Relaxed point defects in SrAl2 (Imma)

Each is one defect in a periodic cell, named by the atoms that it adds and removes. Nearby atoms may have rearranged, and its site needn't be the most stable one. Unless it was free, the lattice is the bulk crystal's, which may come from another functional.

One interstitial H atom (Al8HSr4), relaxed in r2SCAN with the lattice free:
13
Lattice="4.707 8.0257 -0.0063 7.0636 12.0334 4.0443 14.1102 8.0323 0.0008" pbc="T T T"
Sr 6.924 5.958 0.258
Sr 16.49 13.983 0.305
Al 9.363 8.35 1.18
Al 14.046 11.432 1.167
Al 9.367 11.742 1.231
Al 18.765 16.56 1.151
H 4.659 5.49 1.314
Al 11.724 16.521 2.526
Al 7.001 11.423 2.582
Al 16.4 16.538 2.611
Al 16.414 19.437 2.621
Sr 18.713 21.995 3.543
Sr 9.432 14.045 3.571
